Relaxed surfaces of CaY3CuAu3Si4 (C2/m)

Miller indices refer to the conventional cell with roughly a = 14.6 Å, b = 8.4 Å, c = 8.0 Å, beta = 90.0°. A slab's termination, or an adsorbate's site, needn't be the most stable one. Unless it was free, the lattice is the bulk crystal's, which may come from another functional.

A (201) slab (24 Au, 8 Ca, 8 Cu, 32 Si and 24 Y atoms), relaxed in r2SCAN with the first 32 atoms held:
96
Lattice="11.5967 0 0 -5.4844 15.6898 0 0 0 26.0881" pbc="T T F"
Si -0.639 2.599 11.35
Si 0.827 6.363 11.35
Si 2.417 10.444 11.35
Si 3.883 14.208 11.35
Au 5.118 2.524 11.386
Cu 6.596 6.466 11.38
Au -3.422 10.369 11.386
Cu -1.945 14.311 11.38
Si 5.092 7.052 13.044
Si -3.448 14.897 13.044
Au 9.374 3.105 13.183
Au -0.681 7.061 13.183
Au 0.834 10.95 13.183
Au 2.375 14.906 13.183
Si 3.659 3.092 13.268
Si 6.715 10.937 13.268
Y 4.94 0.335 13.638
Y 10.738 0.335 13.638
Ca 0.669 4.257 13.638
Y 6.468 4.257 13.638
Y 2.197 8.179 13.638
Y 7.996 8.179 13.638
Y -2.073 12.102 13.638
Ca 3.726 12.102 13.638
Si 9.277 5.422 14.009
Si 0.736 13.266 14.009
Au 2.02 1.453 14.094
Au 3.561 5.408 14.094
Au 5.076 9.297 14.094
Au 6.618 13.253 14.094
Si 7.843 1.462 14.233
Si -0.697 9.307 14.233
Si 8.113 1.361 7.86
Si -1.788 5.231 7.87
Si 1.257 13.05 7.876
Au 2.271 1.37 8.013
Au 3.783 5.325 8.031
Au 5.301 9.213 8.034
Au 6.856 13.135 8.009
Si 3.465 7.69 8.121
Ca 6.664 6.446 8.231
Ca -1.861 14.268 8.245
Si -4.973 15.484 8.186
Y -0.721 2.553 8.292
Y 3.856 14.304 8.292
Y 0.799 6.232 8.356
Y 2.482 10.557 8.358
Y 5.199 2.493 8.452
Y -3.357 10.344 8.476
Au 8.021 3.69 8.566
Au 0.991 15.397 8.571
Au -2.054 7.523 8.661
Au -0.483 11.53 8.664
Si 2.263 3.622 8.771
Si 5.33 11.49 8.786
Au 2.319 8.131 10.342
Au 10.922 0.263 10.413
Si 4.978 0.217 10.513
Cu 0.843 4.171 10.517
Si 6.543 4.333 10.485
Si 7.993 8.099 10.488
Si -1.987 12.148 10.516
Cu 3.903 12.051 10.511
Y 9.479 5.307 10.927
Ca -0.56 9.242 10.888
Y 0.967 13.212 10.942
Y 2.154 1.424 10.996
Ca 7.993 1.413 10.954
Y 3.665 5.324 11.01
Y 5.205 9.291 11.012
Y 6.735 13.188 10.995
Cu 6.446 1.996 15.969
Cu -2.095 9.86 15.963
Au -0.615 13.791 16.034
Si 0.666 2.2 16.067
Si 2.067 5.768 16.073
Si 3.654 9.968 16.051
Y 0.761 11.012 16.145
Si 5.113 13.715 16.052
Y 2.276 14.9 16.146
Y 9.272 2.975 16.224
Au 8.146 5.86 16.232
Y -0.67 7.226 16.22
Y 3.6 3.116 16.284
Y 6.681 10.945 16.278
Ca 5.171 7.007 16.363
Ca -3.425 14.903 16.396
Au 10.804 0.348 16.611
Si 4.935 0.449 16.642
Si 6.355 4.18 16.582
Au 2.247 8.113 16.608
Si 7.953 8.309 16.581
Si -2.165 12.026 16.642
Cu 3.675 12.117 16.604
Cu 0.388 4.368 16.763
Si -1.565 5.126 17.762

A (111) slab (12 Au, 4 Ca, 4 Cu, 16 Si and 12 Y atoms), relaxed in r2SCAN with the first 24 atoms held:
48
Lattice="8.4125 0 0 4.1802 10.8171 0 0 0 24.3829" pbc="T T F"
Au 4.191 1.143 10.44
Cu 8.397 1.146 10.415
Si 10.588 6.548 10.464
Si 6.195 6.611 10.534
Y 2.087 3.46 10.878
Y 6.293 3.46 10.878
Y 4.177 8.869 10.878
Y 8.383 8.869 10.878
Si 6.392 0.31 11.221
Si 1.999 0.373 11.291
Cu 4.189 5.775 11.34
Au 8.395 5.778 11.316
Si 8.386 4.025 13.043
Si 4.196 4.195 13.051
Au 10.46 9.529 13.114
Au 6.299 9.555 13.13
Ca 4.193 1.008 13.574
Y 8.4 1.008 13.574
Y 6.284 6.417 13.574
Ca 10.49 6.417 13.574
Au 2.107 3.305 14.035
Au 6.268 3.279 14.018
Si 8.371 8.638 14.097
Si 4.181 8.809 14.106
Au 6.331 3.535 7.845
Si 4.158 8.945 7.765
Au 2.047 3.499 7.885
Si 8.416 9.087 7.892
Ca 2.08 0.372 8.093
Y 6.343 0.297 8.239
Ca 8.37 5.857 8.242
Y 4.218 5.837 8.406
Au 10.487 8.038 8.514
Au 6.291 8.129 8.531
Si 8.37 2.587 8.609
Si 4.212 2.787 8.556
Cu 8.378 7.183 15.911
Au 4.169 7.214 15.993
Si 2.008 1.828 16.1
Si 6.369 1.802 16.052
Y 6.318 9.449 16.115
Y 10.432 9.421 16.099
Y 4.175 4.163 16.178
Y 8.395 4.174 16.192
Cu 8.397 0.975 16.439
Si 6.353 6.26 16.538
Au 4.19 0.937 16.565
Si 10.404 6.319 16.61

A (11-1) slab (12 Au, 4 Ca, 4 Cu, 16 Si and 12 Y atoms), relaxed in r2SCAN with the first 24 atoms held:
48
Lattice="8.4125 0 0 4.1934 10.8323 0 0 0 24.3838" pbc="T T F"
Si 4.216 4.689 10.29
Au 10.531 10.179 10.346
Au 6.28 10.16 10.37
Si 8.405 4.664 10.459
Y 2.106 2.456 10.819
Y 6.313 2.456 10.819
Y 4.203 7.872 10.819
Y 8.409 7.872 10.819
Si 4.22 0.249 11.18
Si 8.41 0.224 11.349
Au 6.288 5.566 11.292
Au 10.539 5.585 11.268
Si 10.427 7.32 13.035
Au 4.211 1.805 13.086
Cu 8.417 1.781 13.08
Si 6.408 7.245 13.092
Ca 4.213 4.913 13.512
Y 8.419 4.913 13.512
Ca 6.31 10.329 13.512
Y 10.516 10.329 13.512
Si 2.018 2.581 13.932
Au 4.215 8.021 13.938
Cu 8.422 8.045 13.943
Si 6.411 2.505 13.988
Si 6.212 2.459 7.776
Au 4.183 7.859 7.845
Si 2.211 2.326 7.854
Cu 8.402 7.869 7.88
Ca 8.416 0.151 8.072
Y 4.221 0.237 8.184
Ca 10.515 5.493 8.172
Y 6.313 5.48 8.328
Au 8.429 3.193 8.438
Si 10.402 8.656 8.387
Cu 4.208 3.249 8.496
Si 6.39 8.519 8.493
Si 8.425 9.443 15.82
Au 2.114 4.11 15.885
Au 6.326 4.086 15.902
Y 8.448 1.838 16.043
Y 4.201 1.905 16.046
Y 6.329 7.186 16.127
Y 10.521 7.181 16.117
Si 4.218 9.422 16.095
Si 8.422 5.155 16.495
Au 6.344 10.441 16.48
Au 10.508 10.437 16.453
Si 4.221 5.063 16.584

A (20-1) slab (12 Au, 4 Ca, 4 Cu, 16 Si and 12 Y atoms), relaxed in r2SCAN with the first 24 atoms held:
48
Lattice="8.4192 0 0 -4.2096 10.836 0 0 0 24.3758" pbc="T T F"
Cu 0 10.693 10.411
Si 2.19 5.299 10.479
Si 6.229 5.299 10.479
Au 4.21 10.682 10.465
Y 0 2.963 10.879
Ca 4.21 2.963 10.879
Y -2.105 8.381 10.879
Y 2.105 8.381 10.879
Si 2.19 0.626 11.279
Si 6.229 0.626 11.279
Au 0 6.079 11.293
Cu 4.21 6.068 11.347
Si 0 7.806 13.029
Au 2.087 2.295 13.103
Au 6.332 2.295 13.103
Si 4.21 7.573 13.109
Ca 0 0 13.568
Y 4.21 0 13.568
Y -2.105 5.418 13.568
Y 2.105 5.418 13.568
Si 0 3.263 14.028
Au -2.123 8.541 14.034
Au 2.123 8.541 14.034
Si 4.21 3.03 14.108
Si 4.21 2.835 7.752
Si 0 2.659 7.935
Au -2.066 8.323 7.879
Au 2.066 8.323 7.879
Ca 0 5.968 8.231
Y 2.14 0.695 8.256
Y 6.279 0.695 8.256
Y 4.21 5.969 8.395
Au 2.106 3.739 8.54
Au 6.313 3.739 8.54
Si 0 9.323 8.533
Si 4.21 9.064 8.557
Cu 0 4.668 15.886
Au 4.21 4.572 16.001
Si -2.049 10.111 15.983
Si 2.049 10.111 15.983
Y 2.03 2.384 16.081
Y 6.389 2.384 16.081
Y 4.21 7.645 16.171
Ca 0 7.713 16.336
Cu 4.21 0.038 16.449
Au 0 0.079 16.594
Si -2.046 5.475 16.565
Si 2.046 5.475 16.565
